Relaxed surfaces of Y5Al3C4 (P4/mbm)

Miller indices refer to the conventional cell with roughly a = 10.9 Å, c = 3.5 Å. A slab's termination, or an adsorbate's site, needn't be the most stable one. Unless it was free, the lattice is the bulk crystal's, which may come from another functional.

A (001) slab with Al2C2Y10 beyond the crystal's formula (Al20C26Y40), relaxed in r2SCAN:
86
Lattice="10.9044 0 0 0 10.9044 0 0 0 29.3559" pbc="T T F"
Y 0.015 5.474 7.917
Al 8.715 3.25 7.965
Y 8.439 0.573 9.405
Y 0.562 2.515 9.443
Y 5.849 2.883 9.358
Y 7.962 5.978 9.425
Y 2.569 10.53 9.411
C 9.656 4.19 9.515
Y 2.913 4.885 9.494
C 1.334 6.75 9.467
Y 4.845 7.874 9.483
Y 10.409 8.374 9.477
C 3.993 1.428 9.624
C 7.232 1.762 11.018
Al 5.439 5.426 11.047
C 3.679 9.113 11.006
Al 0.033 10.901 11.041
Al 8.687 3.265 11.115
C 9.132 7.235 11.13
Al 2.175 7.66 11.119
Y 5.386 0.073 11.214
C 1.777 3.681 11.174
Y 10.89 5.441 11.232
Al 7.665 8.67 11.195
Al 3.221 2.231 11.261
Y 8.405 0.541 12.885
Y 0.518 2.497 12.932
Y 6.021 2.973 12.911
C 9.418 3.983 12.932
Y 2.948 4.935 12.939
Y 7.936 5.995 12.916
C 1.474 6.949 12.935
Y 4.909 7.954 12.909
Y 10.357 8.412 12.924
C 6.88 9.476 12.94
Y 2.476 10.338 12.932
C 4.037 1.41 12.959
Al 0 0 14.678
Y 5.452 0 14.678
C 7.222 1.769 14.671
Al 3.238 2.22 14.678
Al 8.669 3.215 14.674
C 1.772 3.681 14.68
Y 0 5.452 14.678
Al 5.452 5.452 14.678
C 9.132 7.223 14.676
Al 2.235 7.689 14.682
Al 7.666 8.684 14.678
C 3.682 9.136 14.685
Y 8.428 0.566 16.424
C 4.024 1.429 16.416
Y 0.547 2.492 16.431
Y 5.996 2.951 16.447
C 9.431 3.955 16.421
Y 2.968 4.909 16.439
Y 7.956 5.969 16.417
C 1.486 6.921 16.424
Y 4.884 7.931 16.445
Y 10.387 8.408 16.424
C 6.867 9.494 16.397
Y 2.499 10.363 16.471
Y 0.014 5.463 18.124
Al 7.683 8.674 18.095
Y 5.519 10.832 18.142
Al 3.239 2.234 18.161
Al 8.729 3.245 18.237
C 1.772 3.67 18.226
C 9.127 7.223 18.182
Al 2.217 7.64 18.241
Al 10.871 0.003 18.315
C 7.225 1.792 18.35
Al 5.466 5.478 18.309
C 3.672 9.142 18.338
C 6.912 9.477 19.731
C 1.248 6.714 19.841
Y 8.336 0.374 19.945
Y 0.495 2.531 19.879
Y 6.06 3.03 19.873
C 9.571 4.155 19.889
Y 2.943 4.926 19.931
Y 7.992 6.019 19.862
Y 10.343 8.39 19.913
Y 5.055 8.021 19.998
Y 2.465 10.332 19.951
Y 10.889 5.43 21.439
Al 2.189 7.655 21.391

A (001) slab with Y6 beyond the crystal's formula (Al18C24Y36), relaxed in r2SCAN:
78
Lattice="10.9044 0 0 0 10.9044 0 0 0 25.8419" pbc="T T F"
C 3.636 1.928 7.628
Y 5.895 2.78 7.594
Y 8.025 6.816 7.619
Y 2.599 10.604 7.637
Y 8.406 0.099 7.707
Y 3.084 4.494 7.688
Y 4.934 7.989 7.651
Y 0.636 2.405 7.787
C 7.007 9.082 7.852
Al 5.566 5.419 9.141
C 7.203 1.663 9.242
Al 8.702 3.13 9.321
Al 2.291 7.684 9.327
C 3.717 9.189 9.29
Al 0.045 10.823 9.302
C 1.724 3.711 9.422
Y 10.891 5.494 9.395
Al 3.144 2.185 9.54
C 9.1 7.155 9.533
Y 5.518 10.817 9.48
Al 7.793 8.741 9.656
Y 6.016 2.943 11.118
Y 2.954 4.949 11.148
C 1.504 6.944 11.117
Y 10.416 8.385 11.114
Y 8.439 0.565 11.176
C 4.047 1.421 11.178
Y 0.486 2.522 11.202
C 9.376 3.927 11.157
Y 7.95 5.924 11.176
Y 4.907 7.929 11.171
Y 2.503 10.348 11.156
C 6.836 9.495 11.254
Al 0 0 12.921
Y 5.452 0 12.921
C 7.212 1.781 12.927
Al 3.223 2.23 12.896
Al 8.66 3.213 12.942
C 1.761 3.703 12.904
Y 0 5.452 12.921
Al 5.452 5.452 12.921
C 9.143 7.201 12.938
Al 2.244 7.692 12.9
Al 7.681 8.674 12.946
C 3.692 9.123 12.915
C 4.069 1.409 14.588
Y 10.419 8.382 14.64
Y 8.402 0.556 14.686
Y 0.488 2.519 14.728
Y 5.998 2.976 14.671
C 9.401 3.961 14.725
Y 2.954 4.98 14.666
Y 7.95 5.956 14.694
C 1.528 6.977 14.685
Y 4.888 7.962 14.724
C 6.857 9.484 14.664
Y 2.465 10.34 14.666
Al 3.111 2.163 16.186
C 1.805 3.749 16.309
Al 7.76 8.72 16.302
Y 5.386 0.087 16.362
Y 0.013 5.41 16.447
C 9.18 7.193 16.42
Al 10.859 0.081 16.54
Al 8.613 3.221 16.515
Al 2.202 7.774 16.521
C 7.188 1.715 16.552
C 3.701 9.241 16.6
Al 5.338 5.485 16.7
C 3.897 1.822 17.99
Y 10.269 8.499 18.055
Y 2.499 10.805 18.135
Y 8.306 0.301 18.205
Y 5.97 2.915 18.191
Y 2.879 4.088 18.223
Y 7.82 6.41 18.154
Y 5.009 8.125 18.248
C 7.269 8.976 18.214
